Relaxed point defects in Sc5Tl3O12 (R3)

Each is one defect in a periodic cell, named by the atoms that it adds and removes. Nearby atoms may have rearranged, and its site needn't be the most stable one. Unless it was free, the lattice is the bulk crystal's, which may come from another functional.

One O vacancy (O47Sc20Tl12), relaxed in r2SCAN:
79
Lattice="7.1141 -4.1073 5.9245 -7.1141 -4.1073 5.9245 0 -8.2147 -5.9245" pbc="T T T"
O -1.678 -9.44 -2.356
O 1.921 -9.065 -2.346
O -0.213 -6.16 -2.348
O 3.455 -10.61 -0.658
O -3.803 -10.046 -0.675
O 0.302 -4.024 -0.651
O 0.199 -10.142 -0.446
O -1.762 -7.444 -0.433
O 1.577 -7.067 -0.427
Sc 5.293 -9.52 -0.153
Sc -1.513 -2.947 -0.21
Sc -1.811 -9.542 -0.13
Sc 2.043 -9.122 -0.127
Sc -0.228 -5.983 -0.132
Tl -0.016 -12.319 0.009
Tl -3.569 -6.269 0.004
Tl 3.495 -6.022 0.026
Sc -5.578 -9.424 0.191
O -2.05 -11.552 0.721
O 3.877 -8.304 0.74
O -1.873 -4.816 0.712
O -5.461 -11.492 0.93
O 5.538 -11.335 0.926
O -0.079 -1.862 0.923
O 1.597 -9.264 1.873
O -1.693 -9.126 1.864
O 0.104 -6.298 1.871
O 0.29 -12.319 2.229
O 3.143 -12.233 2.155
O -5.042 -8.956 2.156
O 1.873 -3.496 2.17
O -3.693 -6.467 2.286
O 3.325 -5.915 2.323
Sc -1.553 -11.147 2.75
Sc 3.312 -8.06 2.744
Sc -1.814 -5.435 2.718
Sc -0.025 -8.227 2.801
Sc -5.105 -5.029 2.831
Sc 5.307 -5.39 2.85
Tl 3.592 -2.134 2.946
Tl 3.465 -14.36 2.971
Sc -0.241 -14.195 3.039
Tl -7.048 -8.156 2.997
Tl 5.096 -11.384 3.103
Tl -5.269 -11.047 3.111
Sc 1.737 -10.984 3.081
Sc 1.496 -5.341 3.092
Tl 0.199 -2.221 3.095
Sc -3.269 -8.321 3.153
O -3.196 -10.438 3.719
O 3.509 -9.893 3.7
O 5.067 -7.421 3.697
O -0.354 -4.351 3.73
O -3.273 -4.195 3.657
O -1.833 -12.977 3.776
O -0.093 -10.094 3.824
O -1.578 -7.22 3.755
O 1.621 -7.38 3.852
O 0.113 -14.535 4.93
O -5.517 -5.131 4.853
O 5.415 -5.001 4.888
O 1.837 -11.708 5.092
O -4.005 -8.095 5.055
O 1.992 -4.907 5.183
Sc -3.835 -3.988 5.715
Tl 0.115 -10.439 6.027
Tl 1.858 -6.985 6.032
Tl -1.502 -6.961 6.069
Sc -5.294 -6.893 6.059
Sc 3.851 -4.243 6.085
O 1.858 -9.084 6.519
O -1.664 -9.316 6.55
O -0.336 -12.533 6.701
O 3.905 -6.351 6.681
O -3.554 -5.787 6.67
O 1.457 -7.053 8.336
O 0.183 -10.118 8.471
O -1.679 -7.4 8.608
Sc 0 -8.252 11.792
